Relaxed structures: KPb2AsF2

In KPb2AsF2 at 2 GPa, every Pb atom was replaced by Sr or Sn. Each began in the structure of KPb2AsF2, and the atoms and the lattice relaxed at 2 GPa within its symmetry.

KSr2AsF2 (P-6m2), at 2 GPa, relaxed in PBEsol (GPAW):
{"group": "P-6m2", "cell": {"a": 3.985, "c": 10.117}, "sites": [["As", "1a", 0, 0, 0], ["F", "2i", "2/3", "1/3", 0.3389], ["K", "1d", "1/3", "2/3", 0.5], ["Sr", "2h", "1/3", "2/3", 0.178]]}

KSn2AsF2 (P-6m2), at 2 GPa, relaxed in PBEsol (GPAW):
{"group": "P-6m2", "cell": {"a": 3.784, "c": 10.075}, "sites": [["As", "1a", 0, 0, 0], ["F", "2i", "2/3", "1/3", 0.3416], ["K", "1d", "1/3", "2/3", 0.5], ["Sn", "2h", "1/3", "2/3", 0.1746]]}
